Y2VIr3 (R-3m)

The starting structure is a guess, made by putting other elements into another crystal's structure, and relaxing or resizing it with learned potentials.

How was it computed?
We optimised the atoms and lattice with plane-wave r2SCAN in our DFT code, keeping the symmetry. For comparison we relaxed it with the hybrid HSE06 (our DFT code), PBEsol (our DFT code) and the machine-learned potential PET-OMat-S.

Computing times, on virtual CPUs of a shared AMD EPYC server
Method | k-points | One run
r2SCAN (our DFT code) | 9×9×9 | 50 s on 1 CPU
r2SCAN (VASP) | 9×9×9 | not given
PBEsol (our DFT code) | 9×9×9 | 36 s on 1 CPU
rMS-RPBEl (VASP) | 9×9×9 | not given
r2SCAN (our DFT code, second run) | 9×9×9 | 34 s on 1 CPU
HSE06 (our DFT code) | 7×7×7 | 43 s on 4 CPUs
HSE12s (our DFT code) | 7×7×7 | 48 s on 4 CPUs
PET-OMat-S | n/a | under 1 s on 1 CPU
PBEsol+DMFT (w2dynamics) | 8×8×8 | not given
One run is the wall time to compute the 6-atom cell from scratch, at fixed geometry with those k-points, plus any analysis of its bands, orbitals and charges, which differs between methods. DMFT's k-points and times are for primitive cells, which can have fewer atoms, and one run covers its bands and all the iterations of its loop.

HSE06 tends to make a metal's bands too wide and its moments too large, so a GGA is often nearer to measurement. The density of states is a broadened average over interpolated bands, and can be 20% or more from the value at the Fermi level itself.

Where are the atoms?
{"space_group": "R-3m (No. 166, hexagonal axes)", "abc_angstrom": [5.556, 5.556, 11.932], "angles": [90, 90, 120], "sites": [["V", "3a", 0, 0, 0], ["Y", "6c", 0, 0, 0.3729], ["Ir", "9d", 0, 0.5, 0.5]]}

What does the calculation predict?
Property | Method and value
Formation energy (eV/atom) | r2SCAN gives −0.892, HSE06 gives −0.935, PBEsol gives −0.791, PET-OMat-S gives −0.792
Volume per atom (Å³) | r2SCAN gives 17.72, HSE06 gives 17.56, PBEsol gives 17.34, PET-OMat-S gives 17.96
Bulk modulus (GPa) | PBEsol gives 192, PET-OMat-S gives 168
Density of states at E_F (states/eV per atom) | r2SCAN gives 0.55, HSE06 gives 0.45, PBEsol gives 0.60
Shear modulus (GPa) | PBEsol gives 78, PET-OMat-S gives 73
Debye temperature from elasticity (K) | PBEsol gives 316, PET-OMat-S gives 309
Highest phonon at Γ (cm⁻¹) | PBEsol gives 275, PET-OMat-S gives 246

It has no band gap in r2SCAN, and the states at the Fermi level are mainly V d and Ir d. It has none in HSE06 or HSE12s either. Dynamical mean-field theory (PBEsol+DMFT in w2dynamics; U = 4.9 eV and J = 0.64 eV on V d) describes the paramagnet at 600 K. Such results depend on U and J. The paramagnet is a Fermi liquid. It has a mass enhancement of 1.1 and no large unscreened d moment.

What is known of its stability?
At 0 K, PBEsol finds no imaginary vibration at the zone centre.